Relaxed point defects in Sr2HfTiO6 (Pc)

Each is one defect in a periodic cell, named by the atoms that it adds and removes. Nearby atoms may have rearranged, and its site needn't be the most stable one. Unless it was free, the lattice is the bulk crystal's, which may come from another functional.

O in place of one Sr atom (Hf8O49Sr15Ti8, charge -4), loosely relaxed in r2SCAN:
80
Lattice="8.001 -5.6625 5.6662 8.001 5.6625 5.6662 -0.0202 0 11.3331" pbc="T T T"
O 2.066 0.009 1.474
Sr 3.835 -1.449 2.893
O 3.825 1.531 2.962
O 1.908 -0.065 4.279
O 5.848 0.29 4.614
O 3.819 -1.498 5.596
Ti 1.894 -1.309 5.645
Hf 5.929 -1.452 5.735
Sr 3.856 1.475 5.749
Sr 7.971 1.483 5.738
O 7.958 -1.223 5.881
O 8.044 4.045 5.922
O 5.928 2.596 6.852
O 5.679 -3.031 6.952
O 2.089 0.039 7.104
O 10.042 0.057 7.155
O 9.885 2.875 7.247
O 9.862 -2.776 7.256
O 5.741 -0.256 7.423
Ti 9.856 -4.197 8.435
Sr 8.029 -1.341 8.539
O 7.95 1.294 8.517
Hf 5.894 1.467 8.526
Ti 9.966 1.457 8.488
O 11.817 1.693 8.527
Sr 7.998 4.265 8.452
O 7.962 -4.387 8.632
Sr 3.831 -1.439 8.579
Sr 11.748 -1.428 8.576
O 3.836 1.58 8.65
O 6.049 -2.542 9.694
O 6.044 3.167 9.691
O 1.989 -0.119 9.9
O 9.78 -2.867 10.041
O 9.906 -0.06 9.982
O 12.791 0.129 10.132
O 9.73 2.793 10.089
O 5.842 0.298 10.28
Hf 13.984 -1.13 11.216
O 3.826 -1.567 11.33
Sr 3.735 1.423 11.335
Sr 7.936 -4.182 11.363
Hf 5.88 -1.455 11.432
Ti 9.959 -1.42 11.357
Sr 7.98 1.374 11.36
O 11.797 -1.675 11.486
O 7.945 -1.327 11.507
Sr 11.612 1.57 11.487
O 7.943 4.411 11.536
O 5.936 2.51 12.492
O 5.916 -3.122 12.58
O 9.975 0.052 12.802
O 9.888 -2.768 12.904
O 9.875 2.861 12.934
O 5.769 -0.286 13.123
O 13.811 -0.274 13.076
O 8.016 -4.26 13.864
Sr 7.965 -1.465 14.141
Sr 11.816 -1.433 14.14
Ti 9.833 -4.21 14.183
O 7.937 1.288 14.213
Hf 5.872 1.432 14.241
Hf 13.919 1.41 14.19
Ti 9.888 1.459 14.236
Sr 8.059 4.298 14.188
O 11.823 1.452 14.334
O 5.986 3.141 15.348
O 5.987 -2.545 15.367
O 9.895 -0.1 15.641
O 9.782 -2.847 15.673
O 9.81 2.735 15.714
O 13.807 0.304 15.95
Ti 9.842 -1.449 16.949
O 11.806 -1.58 17.031
Ti 9.833 4.331 17.024
Hf 13.878 -1.395 17.083
Sr 11.831 1.44 17.163
O 13.718 -0.274 18.786
Hf 13.948 1.248 20.181
O 15.1 0.145 21.436

O in place of one Sr atom (Hf8O49Sr15Ti8, charge -3, atomic moments summing to 0.9 μB), loosely relaxed in r2SCAN:
80
Lattice="8.001 -5.6625 5.6662 8.001 5.6625 5.6662 -0.0202 0 11.3331" pbc="T T T"
O 2.055 0.005 1.475
Sr 3.816 -1.434 2.898
O 3.827 1.517 2.977
O 1.896 -0.056 4.285
O 5.867 0.299 4.624
O 3.821 -1.481 5.602
Ti 1.892 -1.323 5.649
Hf 5.932 -1.45 5.735
Sr 3.834 1.446 5.729
Sr 7.985 1.454 5.73
O 7.963 -1.237 5.888
O 8.018 4.054 5.913
O 5.914 2.572 6.848
O 5.666 -3.044 6.939
O 2.076 0.045 7.11
O 9.896 -2.775 7.247
O 10.043 0.06 7.161
O 9.887 2.872 7.244
O 5.755 -0.267 7.433
Ti 9.86 -4.204 8.434
Sr 8.041 -1.356 8.537
O 7.959 1.288 8.532
Hf 5.895 1.448 8.543
Ti 9.958 1.451 8.476
O 11.832 1.677 8.53
Sr 8.016 4.274 8.483
O 7.965 -4.363 8.619
Sr 3.816 -1.435 8.57
Sr 11.783 -1.437 8.567
O 3.828 1.548 8.67
O 6.048 -2.538 9.693
O 6.049 3.159 9.685
O 1.913 -0.12 9.907
O 9.786 -2.854 10.04
O 9.965 -0.051 9.989
O 12.957 0.136 10.133
O 9.749 2.801 10.086
O 5.848 0.306 10.289
Sr 7.95 -4.188 11.349
O 3.819 -1.542 11.313
Ti 9.957 -1.41 11.346
Hf 13.958 -1.268 11.323
Sr 3.727 1.422 11.338
Hf 5.883 -1.436 11.415
Sr 7.982 1.396 11.365
O 11.816 -1.669 11.472
O 7.953 -1.315 11.498
Sr 11.629 1.563 11.476
O 7.948 4.396 11.532
O 5.92 2.518 12.502
O 5.907 -3.128 12.561
O 9.993 0.044 12.806
O 9.886 -2.782 12.898
O 9.879 2.864 12.927
O 5.769 -0.297 13.124
O 13.802 -0.3 13.112
O 7.992 -4.29 13.893
Sr 7.989 -1.422 14.147
Ti 9.84 -4.209 14.167
Sr 11.791 -1.427 14.18
O 7.94 1.285 14.196
Hf 5.874 1.422 14.239
Hf 13.919 1.413 14.191
Ti 9.889 1.46 14.234
Sr 8.021 4.301 14.183
O 11.821 1.457 14.346
O 5.98 -2.513 15.339
O 6.001 3.139 15.346
O 9.882 -0.088 15.648
O 9.786 -2.839 15.664
O 9.802 2.737 15.716
O 13.823 0.311 15.953
O 11.81 -1.562 17.013
Ti 9.839 -1.463 16.955
Ti 9.834 4.324 17.018
Hf 13.879 -1.397 17.07
Sr 11.805 1.437 17.111
O 13.742 -0.283 18.785
Hf 13.929 1.348 20.051
O 14.942 0.224 21.536

O in place of one Hf atom (Hf7O49Sr16Ti8, charge -2), loosely relaxed in r2SCAN:
80
Lattice="8.001 -5.6625 5.6662 8.001 5.6625 5.6662 -0.0202 0 11.3331" pbc="T T T"
O 2.024 0.001 1.497
Sr 3.915 -1.141 3.019
O 3.547 1.652 3.096
O 1.964 -0.081 4.382
O 5.607 0.142 4.598
Sr 3.82 1.448 5.567
Hf 5.903 -1.399 5.74
O 7.975 -1.14 5.695
O 3.822 -1.652 5.821
O 7.956 4.484 5.857
O 5.951 2.542 6.84
O 6.11 -3.151 6.889
O 9.61 -2.858 7.141
O 1.979 0.026 7.164
O 10.041 -0.005 7.195
O 9.8 2.827 7.168
O 5.815 -0.314 7.48
Ti 9.819 -4.223 8.438
Sr 8.028 -1.327 8.445
Ti 9.906 1.438 8.42
Hf 5.903 1.429 8.537
Sr 8.024 4.213 8.483
Sr 11.894 -1.581 8.587
Sr 3.748 -1.388 8.55
O 3.809 1.554 8.588
O 11.84 1.615 8.553
O 7.897 -4.592 8.73
O 7.962 1.304 8.653
O 6.166 -2.535 9.726
O 5.961 3.162 9.666
O 9.568 -2.768 10.037
O 1.958 -0.024 10.002
O 9.991 -0.017 9.987
O 9.806 2.815 10.036
O 5.752 0.282 10.217
O 13.757 0.353 10.303
Sr 7.986 -4.275 11.325
O 3.839 -1.571 11.349
O 11.808 -1.638 11.304
Hf 5.908 -1.398 11.308
Ti 9.877 -1.387 11.275
Ti 9.896 4.221 11.315
Hf 13.883 -1.395 11.362
Sr 3.726 1.388 11.38
Sr 8.086 1.403 11.35
Sr 11.795 1.457 11.361
O 7.907 4.348 11.47
O 7.947 -1.105 11.562
O 5.973 2.28 12.257
O 6.035 -2.996 12.594
O 10.207 0.038 12.784
O 9.78 2.841 12.849
O 9.757 -2.82 12.861
O 5.659 -0.016 12.956
O 13.677 -0.293 13.151
O 5.81 1.382 13.409
Ti 9.873 -4.239 14.109
Ti 9.924 1.403 14.108
Sr 11.748 -1.494 14.175
Sr 7.928 -1.369 14.169
O 8.182 1.07 14.227
Hf 13.892 1.403 14.224
Sr 7.965 4.215 14.153
O 7.938 -4.437 14.254
O 11.885 1.739 14.344
O 6.044 -2.581 15.394
O 6.109 3.241 15.393
O 9.768 -2.817 15.676
O 10.171 -0.061 15.668
O 9.72 2.859 15.704
O 13.68 0.311 16.031
Sr 7.611 1.481 16.552
Sr 7.973 -4.241 16.924
Ti 9.879 -1.378 16.96
Hf 13.843 -1.376 17.026
Sr 11.678 1.506 17.035
Ti 9.847 4.252 16.987
O 11.813 -1.69 17.197
O 13.796 -0.345 18.806
Hf 13.858 1.42 19.891

O in place of one Hf atom (Hf7O49Sr16Ti8, charge -4), loosely relaxed in r2SCAN:
80
Lattice="8.001 -5.6625 5.6662 8.001 5.6625 5.6662 -0.0202 0 11.3331" pbc="T T T"
O 1.953 -0.075 1.553
O 3.601 1.577 2.931
Sr 3.805 -1.316 3.027
O 5.74 3.231 4.124
O 2.016 -0.018 4.447
O 5.821 0.153 4.635
Sr 4.028 1.55 5.363
Hf 5.896 -1.434 5.738
Sr 7.865 1.416 5.732
O 7.924 4.405 5.728
O 3.839 -1.678 5.787
O 8.009 -1.179 5.755
O 6.186 -3.178 6.852
O 5.956 2.559 6.853
O 9.618 -2.917 7.132
O 9.782 2.779 7.12
O 1.958 -0.072 7.211
O 10.042 -0.006 7.21
O 5.808 -0.324 7.468
Ti 9.824 -4.257 8.448
Sr 8.005 -1.364 8.44
Ti 9.922 1.424 8.444
Sr 8.009 4.213 8.45
Sr 11.845 -1.595 8.482
O 7.936 1.29 8.543
Hf 5.824 1.422 8.538
O 3.786 1.548 8.519
Sr 3.745 -1.384 8.582
O 11.838 1.627 8.561
O 7.909 -4.602 8.767
O 6.11 -2.524 9.634
O 5.981 3.17 9.608
O 9.656 -2.748 9.995
O 9.951 0.022 10.021
O 9.785 2.863 9.969
O 2.008 0.082 10.084
O 5.775 0.291 10.229
O 13.749 0.385 10.317
Sr 7.994 1.453 11.162
Sr 8.004 -4.291 11.327
O 3.804 -1.617 11.266
Ti 9.828 -1.403 11.322
Hf 5.872 -1.434 11.382
Hf 13.865 -1.358 11.379
Sr 11.73 1.421 11.389
Ti 9.875 4.264 11.379
O 7.903 4.375 11.395
O 11.735 -1.496 11.489
O 7.914 -1.15 11.524
Sr 3.903 1.247 11.684
O 5.839 2.521 12.367
O 6.006 -3.206 12.452
O 9.738 -2.912 12.776
O 9.765 2.79 12.792
O 9.959 0.021 12.881
O 5.439 -0.425 12.976
O 13.692 -0.308 13.174
O 6.913 1.918 13.194
Ti 9.84 -4.238 14.091
Ti 9.936 1.429 14.149
Sr 11.704 -1.499 14.152
Sr 7.462 -0.784 14.177
Hf 13.901 1.418 14.22
O 11.88 1.718 14.221
Sr 7.761 3.902 14.198
O 7.935 -4.524 14.257
O 8.292 1.309 14.781
O 6.044 -2.563 15.341
O 9.736 -2.788 15.592
O 9.875 2.981 15.63
O 10.274 -0.053 15.722
O 13.649 0.337 15.985
Sr 8.004 -4.25 16.871
Ti 9.887 -1.443 16.888
Ti 9.888 4.28 16.922
Hf 13.828 -1.379 16.996
Sr 11.738 1.496 17.077
O 11.805 -1.75 17.156
O 13.73 -0.331 18.777
Hf 13.897 1.41 19.867

O in place of one Hf atom (Hf7O49Sr16Ti8, charge -1, atomic moments summing to 0.9 μB), loosely relaxed in r2SCAN:
80
Lattice="8.001 -5.6625 5.6662 8.001 5.6625 5.6662 -0.0202 0 11.3331" pbc="T T T"
O 2.039 0.018 1.483
Sr 3.847 -1.276 2.997
O 3.612 1.663 3.015
O 1.955 -0.074 4.365
O 5.648 0.154 4.603
Sr 3.848 1.464 5.522
Hf 5.899 -1.391 5.731
O 7.983 -1.149 5.714
O 3.812 -1.633 5.796
O 7.966 4.479 5.868
O 6.077 -3.159 6.874
O 5.957 2.551 6.863
O 9.631 -2.853 7.144
O 1.974 0.029 7.142
O 10.05 0.005 7.178
O 9.825 2.845 7.176
O 5.804 -0.328 7.498
Ti 9.835 -4.23 8.415
Sr 8.036 -1.336 8.421
Ti 9.904 1.436 8.415
Sr 3.727 -1.409 8.517
Hf 5.897 1.418 8.537
Sr 8.005 4.218 8.467
Sr 11.87 -1.543 8.582
O 7.968 1.304 8.623
O 3.806 1.532 8.604
O 11.839 1.607 8.57
O 7.91 -4.566 8.691
O 6.162 -2.526 9.708
O 5.969 3.123 9.733
O 9.607 -2.777 10.035
O 1.938 -0.028 9.984
O 9.969 -0.016 9.987
O 9.806 2.83 10.021
O 5.801 0.327 10.281
O 13.776 0.35 10.3
Sr 8.007 -4.258 11.318
O 11.804 -1.619 11.311
Hf 5.914 -1.415 11.274
Ti 9.884 -1.389 11.279
Sr 3.676 1.398 11.299
Sr 8.09 1.412 11.304
Ti 9.897 4.229 11.311
O 3.851 -1.526 11.364
Hf 13.883 -1.399 11.355
Sr 11.803 1.463 11.352
O 7.892 4.3 11.497
O 7.938 -1.108 11.59
O 5.95 2.195 12.482
O 6.004 -2.978 12.592
O 10.189 0.034 12.791
O 9.807 2.842 12.845
O 9.772 -2.822 12.852
O 5.668 0.013 13.082
O 13.683 -0.312 13.169
O 5.771 1.324 13.531
Ti 9.868 -4.245 14.089
Ti 9.914 1.401 14.092
Sr 7.959 4.21 14.15
O 7.94 -4.42 14.239
Sr 11.743 -1.51 14.158
Sr 7.954 -1.369 14.182
O 8.137 1.134 14.174
Hf 13.891 1.402 14.189
O 11.879 1.721 14.343
O 6.044 -2.576 15.388
O 6.107 3.227 15.402
O 9.769 -2.821 15.676
O 10.126 -0.059 15.661
O 9.728 2.852 15.713
O 13.704 0.338 16.035
Sr 7.642 1.479 16.58
Sr 7.956 -4.235 16.929
Ti 9.874 -1.381 16.962
Hf 13.84 -1.32 17.014
Sr 11.671 1.526 17.022
Ti 9.839 4.253 16.976
O 11.83 -1.706 17.199
O 13.786 -0.347 18.813
Hf 13.865 1.425 19.89

O in place of one Hf atom (Hf7O49Sr16Ti8, charge -3, atomic moments summing to 0.9 μB), loosely relaxed in r2SCAN:
80
Lattice="8.001 -5.6625 5.6662 8.001 5.6625 5.6662 -0.0202 0 11.3331" pbc="T T T"
O 2.066 -0.021 1.475
Sr 4.05 -1.062 3.004
O 3.674 1.527 3.069
O 1.957 -0.076 4.337
O 5.7 0.149 4.678
Sr 3.869 1.434 5.587
O 3.802 -1.648 5.766
Hf 5.894 -1.426 5.771
O 7.967 -1.238 5.844
O 7.959 4.503 5.887
O 5.985 -3.233 6.816
O 5.996 2.532 6.912
O 9.798 -2.864 7.155
O 10.096 -0.019 7.192
O 2.041 0.054 7.155
O 9.743 2.78 7.151
O 5.756 -0.359 7.527
Ti 9.903 -4.264 8.436
Ti 9.903 1.414 8.417
Sr 8.047 -1.401 8.49
Sr 8.022 4.242 8.503
O 7.938 -4.502 8.596
Sr 11.906 -1.629 8.646
Sr 3.727 -1.448 8.561
O 7.965 1.182 8.647
Hf 5.902 1.388 8.574
O 3.81 1.581 8.645
O 11.81 1.657 8.619
O 6.131 -2.544 9.635
O 6.065 3.077 9.789
O 9.721 -2.833 10.023
O 10.013 -0.063 9.993
O 1.93 -0.047 9.987
O 9.702 2.791 10.059
O 5.754 0.292 10.296
O 13.754 0.332 10.315
Sr 7.996 -4.221 11.285
O 3.79 -1.617 11.303
Ti 9.894 -1.428 11.288
Sr 8.022 1.246 11.328
Sr 3.669 1.34 11.292
Sr 11.758 1.458 11.342
Ti 9.87 4.216 11.287
O 11.822 -1.643 11.389
Hf 5.86 -1.438 11.395
Hf 13.888 -1.395 11.415
O 7.978 -1.28 11.439
O 7.931 4.527 11.445
O 5.953 -3.221 12.463
O 6.61 2.667 12.721
O 10.096 0.032 12.78
O 5.266 2.533 12.753
O 9.768 2.871 12.848
O 9.768 -2.82 12.873
O 5.848 -0.406 13.015
O 13.703 -0.362 13.232
Ti 9.852 -4.245 14.096
Sr 7.852 -1.257 14.146
Ti 9.847 1.425 14.106
O 7.925 -4.462 14.226
Sr 11.711 -1.472 14.209
O 8.096 1.18 14.208
Hf 13.881 1.417 14.214
Sr 7.927 4.231 14.197
O 11.839 1.642 14.346
O 6.074 -2.578 15.375
O 6.102 3.2 15.488
O 9.718 -2.845 15.697
O 9.977 -0.042 15.666
O 9.684 2.849 15.693
O 13.765 0.343 16.009
Sr 7.647 1.471 16.616
Sr 7.953 -4.232 16.949
O 11.813 -1.567 16.942
Ti 9.867 -1.394 16.957
Hf 13.867 -1.315 17.033
Sr 11.699 1.458 17.021
Ti 9.836 4.228 16.99
O 13.69 -0.346 18.827
Hf 13.841 1.42 19.879

O in place of one Hf atom (Hf7O49Sr16Ti8, charge +1, atomic moments summing to 0.8 μB), loosely relaxed in r2SCAN:
80
Lattice="8.001 -5.6625 5.6662 8.001 5.6625 5.6662 -0.0202 0 11.3331" pbc="T T T"
O 1.873 0.023 1.422
Sr 3.863 -1.264 2.848
O 3.712 1.418 2.937
O 1.893 -0.095 4.311
O 5.914 0.31 4.804
Sr 3.819 1.463 5.573
Hf 5.884 -1.551 5.743
O 7.947 -1.474 5.739
Sr 8 1.422 5.715
O 3.82 -1.512 5.76
O 7.937 4.275 5.755
O 5.911 -3.268 6.794
O 5.907 2.489 6.79
O 9.884 0.048 7.117
O 1.902 0.062 7.125
O 9.814 -2.806 7.198
O 9.83 2.845 7.208
O 5.878 -0.3 7.374
Ti 9.933 -4.217 8.468
Sr 11.747 -1.458 8.483
Sr 8.01 -1.395 8.538
Sr 3.767 -1.342 8.533
Ti 9.895 1.436 8.455
O 11.82 1.441 8.544
O 3.808 1.467 8.547
Hf 5.876 1.426 8.555
O 7.938 1.356 8.601
Sr 8.057 4.248 8.555
O 7.932 -4.304 8.693
O 5.833 -2.502 9.572
O 5.902 3.088 9.763
O 1.916 -0.084 9.959
O 9.931 -0.057 9.97
O 9.895 -2.842 10.058
O 9.837 2.774 10.059
O 5.789 0.265 10.23
O 13.831 0.277 10.29
Sr 8.051 -4.237 11.35
O 7.936 -1.412 11.317
Ti 9.876 -1.408 11.308
Sr 8.023 1.369 11.282
Sr 11.729 1.411 11.306
Ti 9.892 4.248 11.302
O 3.77 -1.55 11.392
Hf 5.87 -1.451 11.377
Sr 3.802 1.39 11.429
O 7.93 4.275 11.447
Hf 13.88 -1.369 11.513
O 11.789 -1.396 11.58
O 5.93 -3.231 12.437
O 6.001 2.367 12.591
O 9.738 0.089 12.831
O 9.784 -2.79 12.894
O 9.872 2.856 12.908
O 5.856 -0.457 13.067
O 13.891 -0.375 13.248
O 6.255 1.694 13.788
O 7.598 1.631 14.044
Ti 9.88 -4.222 14.11
Sr 11.723 -1.451 14.222
Sr 7.907 -1.366 14.155
O 11.811 1.378 14.229
Hf 13.943 1.416 14.236
Ti 10.017 1.458 14.154
Sr 8.005 4.301 14.203
O 7.933 -4.303 14.304
O 5.86 -2.512 15.294
O 5.807 3.442 15.29
O 9.804 -0.052 15.606
O 9.896 -2.879 15.72
O 9.754 2.728 15.668
O 13.792 0.332 16.005
Sr 8.035 -4.263 16.982
Ti 9.842 -1.437 16.963
Hf 13.886 -1.31 17.037
Ti 9.861 4.282 16.999
O 11.82 -1.503 17.128
Sr 11.722 1.461 17.075
O 13.846 -0.367 18.826
Hf 13.871 1.403 19.851

O in place of one Ti atom (Hf8O49Sr16Ti7, charge -2), loosely relaxed in r2SCAN:
80
Lattice="8.001 -5.6625 5.6662 8.001 5.6625 5.6662 -0.0202 0 11.3331" pbc="T T T"
O 3.964 1.757 2.851
Sr 3.748 -1.343 2.991
O 1.934 -0.147 4.399
O 5.684 0.284 4.583
Sr 3.616 1.488 5.442
Sr 7.934 1.421 5.633
Hf 5.881 -1.385 5.729
O 3.816 -1.562 5.829
O 7.974 4.44 5.765
O 5.971 -3.132 6.803
O 5.995 2.524 6.839
O 9.923 -0.023 7.131
O 1.94 0.087 7.144
O 9.723 2.709 7.127
O 9.532 -2.541 7.405
O 5.883 -0.311 7.468
O 9.305 -3.971 7.679
O 8.043 -4.241 8.394
Sr 3.785 -1.387 8.546
Ti 9.876 1.43 8.462
O 11.814 1.565 8.476
Sr 8.109 4.354 8.472
Sr 11.674 -1.491 8.563
Hf 5.866 1.443 8.559
O 3.811 1.562 8.56
Sr 7.976 -1.265 8.694
O 7.942 1.298 8.673
O 5.982 3.175 9.639
O 6.178 -2.574 9.697
O 1.993 -0.109 9.913
O 10.004 -0.003 9.978
O 9.839 2.796 10.016
O 9.709 -2.727 10.255
O 5.724 0.284 10.264
O 13.756 0.284 10.258
Sr 8.039 -4.253 11.24
O 3.863 -1.791 11.164
Sr 8.023 1.439 11.334
Ti 9.874 4.261 11.324
O 11.859 -1.577 11.411
Hf 5.858 -1.426 11.391
Hf 13.909 -1.43 11.38
Ti 9.876 -1.344 11.368
Sr 11.771 1.461 11.353
O 7.93 -1.104 11.519
O 7.939 4.36 11.467
Sr 3.712 1.387 11.587
O 6.076 -3.14 12.506
O 6.09 2.502 12.459
O 2.224 -0.361 12.702
O 10.118 0.079 12.818
O 9.753 2.836 12.901
O 9.765 -2.747 13.007
O 5.643 -0.324 13.093
O 13.857 -0.284 13.11
Ti 9.894 -4.241 14.16
Sr 11.794 -1.452 14.151
Sr 7.902 -1.441 14.155
O 7.975 1.089 14.228
Hf 5.849 1.43 14.194
Ti 9.837 1.448 14.161
Hf 13.84 1.456 14.187
Sr 8.006 4.302 14.163
O 7.929 -4.387 14.33
O 11.877 1.629 14.261
O 5.9 -2.56 15.357
O 6.174 3.091 15.377
O 10.092 -0.116 15.603
O 9.705 2.66 15.661
O 9.803 -2.953 15.856
O 13.887 0.3 15.904
Sr 7.874 -4.274 16.922
Ti 9.847 -1.378 16.92
O 7.914 -1.209 16.879
Sr 11.751 1.392 17.038
Ti 9.906 4.241 16.98
Hf 13.882 -1.436 17.056
O 11.804 -1.614 17.158
O 13.764 -0.326 18.781
Hf 13.85 1.402 19.856

O in place of one Ti atom (Hf8O49Sr16Ti7, charge -4), loosely relaxed in r2SCAN:
80
Lattice="8.001 -5.6625 5.6662 8.001 5.6625 5.6662 -0.0202 0 11.3331" pbc="T T T"
O 3.99 1.737 2.932
Sr 3.753 -1.318 3.068
O 2.018 -0.125 4.496
O 5.691 0.228 4.617
Sr 3.612 1.467 5.529
Sr 7.83 -4.295 5.563
O 3.834 -1.701 5.782
Hf 5.885 -1.433 5.77
O 7.961 -1.236 5.796
O 7.933 4.519 5.806
O 5.966 -3.177 6.826
O 6.046 2.48 6.822
O 9.664 2.76 7.124
O 2.023 -0.085 7.247
O 9.904 -2.232 7.472
O 5.779 -0.352 7.492
Ti 9.885 1.437 8.456
O 3.823 1.629 8.504
O 11.837 1.73 8.536
Sr 8.182 4.459 8.523
O 7.797 -4.495 8.624
Sr 3.758 -1.418 8.628
Sr 7.959 -1.448 8.616
O 7.951 1.128 8.611
Hf 5.879 1.419 8.551
Sr 11.823 -1.467 8.716
O 6.024 -2.551 9.698
O 6.139 3.113 9.666
O 2.014 0.031 10.039
O 10.062 0.047 10.028
O 9.73 2.841 9.992
O 9.678 -2.68 10.13
O 13.668 0.227 10.223
O 5.698 0.28 10.262
Sr 8.066 -4.273 11.116
O 3.83 -1.729 11.242
Ti 9.872 -1.388 11.327
Sr 8.003 1.434 11.274
O 11.842 -1.661 11.37
Hf 13.9 -1.456 11.429
Hf 5.86 -1.429 11.393
Ti 9.873 4.238 11.39
O 7.906 -1.1 11.454
Sr 11.752 1.398 11.467
O 7.915 4.469 11.48
Sr 3.806 1.299 11.704
O 6.108 -3.13 12.511
O 6.128 2.523 12.53
O 9.692 -2.93 12.765
O 2.172 -0.316 12.799
O 9.661 2.726 12.823
O 10.058 -0.056 12.898
O 5.625 -0.299 13.09
O 13.631 -0.305 13.08
Sr 7.975 -1.443 14.097
Sr 8.016 4.262 14.148
Ti 9.879 -4.206 14.169
Ti 9.858 1.406 14.224
Hf 13.886 1.384 14.224
O 11.771 1.658 14.244
O 7.91 -4.526 14.283
Sr 11.735 -1.435 14.292
O 7.953 1.051 14.316
Hf 5.883 1.413 14.257
O 9.681 -2.729 15.412
O 6.074 -2.59 15.388
O 6.185 3.096 15.396
O 9.657 2.797 15.605
O 10.06 -0.003 15.713
O 13.621 0.241 15.936
O 11.824 -1.77 16.964
Ti 9.88 -1.468 17.018
Hf 13.867 -1.449 17.047
Sr 8.006 1.382 16.987
Sr 11.738 1.434 17.055
Ti 9.883 4.311 17.053
O 9.704 -3.285 17.868
O 10.086 0.131 18.453
O 13.639 -0.306 18.75
Hf 13.852 1.402 19.855

O in place of one Ti atom (Hf8O49Sr16Ti7, charge -6), loosely relaxed in r2SCAN:
80
Lattice="8.001 -5.6625 5.6662 8.001 5.6625 5.6662 -0.0202 0 11.3331" pbc="T T T"
O 3.998 1.684 3.034
Sr 3.912 -1.362 3.185
O 2.121 -0.138 4.502
O 5.776 0.183 4.57
Sr 3.75 1.445 5.624
O 7.98 4.525 5.689
O 3.851 -1.732 5.822
Hf 5.92 -1.437 5.821
O 7.984 -1.271 5.76
Hf 5.965 4.219 5.782
O 6.058 2.499 6.832
O 6.045 -3.154 6.873
O 9.491 2.761 7.124
O 8.921 -4.268 7.174
O 2.056 0.033 7.224
O 5.656 -0.22 7.39
Sr 8.308 -2.299 8.416
Ti 9.779 1.458 8.391
Sr 8.395 4.98 8.359
Sr 3.747 -1.393 8.546
O 3.848 1.689 8.533
O 11.78 1.732 8.47
Hf 5.941 1.426 8.601
O 7.953 1.021 8.661
Sr 11.903 -1.475 8.831
O 7.561 -4.415 9.407
O 5.928 -2.349 9.521
O 6.303 3.156 9.606
O 2.019 -0.003 9.995
O 10.114 -0.02 10.012
O 9.735 2.808 10.032
O 13.618 0.182 10.132
O 9.859 -2.784 10.296
O 5.678 0.404 10.337
O 3.836 -1.82 11.056
Hf 5.835 -1.377 11.287
Sr 7.987 1.409 11.274
Ti 9.881 -1.34 11.351
Sr 11.764 1.418 11.417
Ti 9.834 4.222 11.353
O 11.902 -1.601 11.506
O 7.926 -1.181 11.479
O 7.915 4.54 11.508
Sr 8.204 -4.245 11.577
Sr 3.195 1.485 11.995
O 6.009 -3.126 12.431
O 6.122 2.596 12.545
O 2.481 -0.628 12.807
O 10.056 0.052 12.816
O 9.621 2.814 12.853
O 9.753 -2.767 12.995
O 5.688 -0.338 13.086
O 13.837 -0.208 13.057
O 11.75 1.729 14.14
Sr 7.974 4.266 14.137
O 7.862 -4.503 14.154
Sr 7.959 -1.422 14.173
Sr 11.8 -1.378 14.21
Hf 5.878 1.396 14.185
Ti 9.85 1.428 14.2
Ti 9.978 -4.188 14.265
O 7.949 1.069 14.258
Hf 13.808 1.435 14.318
O 6.01 -2.62 15.376
O 6.174 3.067 15.409
O 10.077 0 15.578
O 9.636 2.749 15.626
O 9.637 -2.889 15.687
O 13.28 0.165 15.823
Sr 7.721 -4.247 16.688
O 11.861 -1.847 16.682
Hf 13.832 -1.458 16.939
Ti 9.957 -1.376 17.016
Sr 7.957 1.353 16.967
Ti 9.922 4.235 16.994
Sr 11.716 1.46 17.072
O 9.984 0.265 18.28
O 10.294 -2.132 18.576
O 13.553 -0.28 18.648
Hf 13.793 1.402 19.775

O in place of one Ti atom (Hf8O49Sr16Ti7, charge -1, atomic moments summing to 0.9 μB), loosely relaxed in r2SCAN:
80
Lattice="8.001 -5.6625 5.6662 8.001 5.6625 5.6662 -0.0202 0 11.3331" pbc="T T T"
O 3.956 1.777 2.838
Sr 3.724 -1.324 2.937
O 1.995 -0.137 4.394
O 5.707 0.275 4.588
Sr 3.627 1.52 5.436
Sr 7.915 1.48 5.63
Hf 5.89 -1.397 5.733
O 7.987 -1.166 5.724
O 3.832 -1.634 5.805
O 7.964 4.377 5.81
O 6.078 -3.129 6.842
O 5.909 2.538 6.845
O 1.99 0.081 7.13
O 9.83 2.728 7.113
O 10.012 -0.081 7.19
O 9.341 -3.031 7.301
O 5.81 -0.32 7.475
O 9.339 -4.017 8.26
O 8.071 -4.567 8.411
Sr 3.714 -1.362 8.51
Sr 8.002 -1.254 8.546
O 7.946 1.324 8.539
Hf 5.852 1.426 8.547
Ti 9.901 1.428 8.474
Sr 8.067 4.199 8.473
Sr 11.756 -1.457 8.587
O 11.825 1.583 8.567
O 3.802 1.542 8.655
O 6.319 -2.621 9.717
O 5.997 3.151 9.66
O 1.907 -0.081 9.898
O 9.947 0.032 9.989
O 9.786 2.807 9.99
O 9.656 -2.684 10.199
O 13.798 0.283 10.246
O 5.833 0.289 10.258
O 3.868 -1.701 11.123
Sr 7.992 -4.234 11.285
Sr 8.006 1.431 11.308
Sr 11.775 1.45 11.345
Ti 9.875 4.269 11.295
O 11.843 -1.533 11.359
Hf 5.887 -1.415 11.372
Hf 13.897 -1.419 11.38
Ti 9.858 -1.328 11.364
O 7.93 4.444 11.425
Sr 3.745 1.398 11.52
O 7.943 -1.112 11.607
O 5.989 -3.128 12.498
O 6.14 2.543 12.496
O 2.164 -0.215 12.639
O 10.13 0.078 12.837
O 9.822 -2.768 12.947
O 9.703 2.839 12.868
O 5.631 -0.303 13.068
O 13.836 -0.267 13.115
Ti 9.889 -4.243 14.133
Sr 11.808 -1.476 14.141
Ti 9.82 1.489 14.138
Sr 7.969 4.292 14.132
O 7.933 -4.378 14.23
Sr 7.944 -1.432 14.153
Hf 5.845 1.427 14.192
Hf 13.79 1.463 14.204
O 11.858 1.716 14.24
O 7.977 1.086 14.258
O 6.003 -2.554 15.37
O 6.152 3.092 15.386
O 10.133 -0.063 15.626
O 9.698 2.714 15.634
O 9.747 -2.867 15.79
O 13.765 0.296 15.908
Sr 7.913 -4.318 16.888
Ti 9.893 -1.31 16.881
Ti 9.894 4.274 16.97
Hf 13.874 -1.425 17.053
Sr 11.759 1.464 17.059
O 11.782 -1.691 17.196
O 13.741 -0.301 18.77
Hf 13.858 1.426 19.859
